Relaxed structures: Im-3m Ta(110) on Fm-3m Li2O(111)

6 cells of Ta(110) on 5 of Li2O(111), with [1-1-1] along [1-21]; the film is strained by +0.0% and −2.0% in the plane and +1.1% along its normal. The learned potential PET-MAD placed the film on the substrate, for up to three pairs of terminations. DFT then relaxed up to 6 Å on each side of the interface, with the rest of the substrate held and the rest of the film rigid, and the same atoms of each slab alone.

The interface (Li70O35Ta30), relaxed in r2SCAN+rVV10:
135
Lattice="0 5.5906 0 -8.0693 -2.7953 0 0 0 43.2" pbc="T T F"
Li -8.067 -0.934 6.942
Li -4.84 -0.934 6.942
Li -6.454 1.861 6.942
Li -3.226 1.861 6.942
Li -1.612 4.657 6.942
O -6.453 -0.001 7.569
O -3.225 -0.001 7.569
O -8.067 2.794 7.569
O -4.839 2.794 7.569
O -1.611 2.794 7.569
Li -6.451 -1.863 8.228
Li -8.065 0.932 8.228
Li -4.837 0.932 8.228
Li -1.61 0.932 8.228
Li -3.223 3.727 8.228
Li -6.455 -0.002 9.54
Li -3.227 -0.002 9.54
Li -4.841 2.793 9.54
Li -1.614 2.793 9.54
Li 0 5.588 9.54
O -6.451 -1.864 10.197
O -8.065 0.931 10.197
O -4.837 0.931 10.197
O -1.609 0.931 10.197
O -3.223 3.727 10.197
Li -8.068 -0.934 10.844
Li -4.841 -0.934 10.844
Li -6.454 1.862 10.844
Li -3.227 1.862 10.844
Li -1.613 4.657 10.844
Li -6.455 -1.863 12.149
Li -4.842 0.932 12.149
Li -1.614 0.932 12.149
Li -3.228 3.727 12.149
Li 0 3.727 12.149
O -4.842 -0.932 12.808
O -6.455 1.863 12.808
O -3.228 1.864 12.808
O 0 1.864 12.808
O -1.614 4.659 12.808
Li -6.455 0 13.467
Li -3.228 0 13.467
Li 0 0 13.467
Li -4.842 2.795 13.467
Li -1.614 2.795 13.467
Li -4.842 -0.932 14.784
Li -6.455 1.863 14.784
Li -3.228 1.864 14.784
Li 0 1.864 14.784
Li -1.614 4.659 14.784
O -6.455 0 15.443
O -3.228 0 15.443
O 0 0 15.443
O -4.842 2.795 15.443
O -1.614 2.795 15.443
Li -6.455 -1.863 16.102
Li -4.842 0.932 16.102
Li -1.614 0.932 16.102
Li -3.228 3.727 16.102
Li 0 3.727 16.102
Li -6.455 0 17.42
Li -3.228 0 17.42
Li 0 0 17.42
Li -4.842 2.795 17.42
Li -1.614 2.795 17.42
O -6.455 -1.863 18.079
O -4.842 0.932 18.079
O -1.614 0.932 18.079
O -3.228 3.727 18.079
O 0 3.727 18.079
Li -4.842 -0.932 18.738
Li -6.455 1.863 18.738
Li -3.228 1.864 18.738
Li 0 1.864 18.738
Li -1.614 4.659 18.738
Li -4.826 0.915 20.029
Li -1.645 0.898 20.038
Li -6.449 -1.864 20.065
Li -8.062 0.901 20.079
Li -3.219 3.822 20.065
O -3.238 1.912 20.607
O -0.028 1.846 20.727
O -6.416 1.865 20.728
O -1.595 4.634 20.734
O -4.832 -0.934 20.751
Li -1.707 2.739 21.284
Li -8.065 2.772 21.319
Li -4.758 2.791 21.254
Li -6.398 -0.04 21.379
Li -3.29 0.258 21.53
Li -7.862 -1.097 22.684
Li -6.662 1.699 22.675
Li -1.623 4.889 22.662
Li -4.77 -0.751 22.996
O -6.562 -0.002 23.269
O -8.053 2.74 23.274
O -3.089 0.172 23.36
Li -3.528 1.834 24.274
Li -1.399 0.837 24.354
Li -0.061 3.714 24.395
Li -6.718 -2.242 24.514
O -1.798 2.786 24.605
O -4.77 3.578 24.633
Li -3.045 4.409 24.613
Li -5.718 -0.041 24.844
Ta -1.821 2.743 26.593
Ta -4.697 3.482 26.626
Ta -7.305 -1.05 27.23
Ta -1.842 -0.085 27.222
Ta -4.535 0.738 27.25
Ta -7.23 1.737 27.166
Ta -3.253 -1.063 29.375
Ta -3.2 1.721 29.395
Ta -5.915 2.651 29.379
Ta -0.538 3.598 29.359
Ta -5.901 -0.139 29.474
Ta -0.549 0.795 29.477
Ta -7.262 -1.069 31.787
Ta -1.882 -0.138 31.787
Ta -4.572 0.794 31.787
Ta -7.262 1.726 31.787
Ta -1.882 2.658 31.787
Ta -4.572 3.59 31.787
Ta -3.228 -1.068 34.17
Ta -5.918 -0.137 34.17
Ta -0.538 0.795 34.17
Ta -3.228 1.727 34.17
Ta -5.918 2.659 34.17
Ta -0.538 3.59 34.17
Ta -7.263 -1.071 36.403
Ta -1.884 -0.14 36.403
Ta -4.574 0.792 36.403
Ta -7.263 1.724 36.403
Ta -1.884 2.656 36.403
Ta -4.574 3.588 36.403

The strained slab of Im-3m Ta(110) alone (Ta30), relaxed in r2SCAN+rVV10:
30
Lattice="0 5.5906 0 -8.0693 -2.7953 0 0 0 22.4" pbc="T T F"
Ta -7.244 -1.077 6.586
Ta -1.864 -0.145 6.586
Ta -4.554 0.787 6.587
Ta -7.244 1.718 6.587
Ta -1.865 2.65 6.586
Ta -4.554 3.582 6.587
Ta -3.209 -1.077 8.852
Ta -5.899 -0.146 8.851
Ta -0.519 0.786 8.852
Ta -3.209 1.718 8.852
Ta -5.899 2.649 8.852
Ta -0.519 3.581 8.852
Ta -7.244 -1.078 11.201
Ta -1.864 -0.146 11.201
Ta -4.554 0.786 11.201
Ta -7.244 1.718 11.201
Ta -1.864 2.649 11.201
Ta -4.554 3.581 11.201
Ta -3.21 -1.077 13.585
Ta -5.9 -0.145 13.585
Ta -0.52 0.787 13.585
Ta -3.21 1.718 13.585
Ta -5.9 2.65 13.585
Ta -0.52 3.582 13.585
Ta -7.246 -1.08 15.817
Ta -1.866 -0.148 15.817
Ta -4.556 0.784 15.817
Ta -7.246 1.716 15.817
Ta -1.866 2.647 15.817
Ta -4.556 3.579 15.817
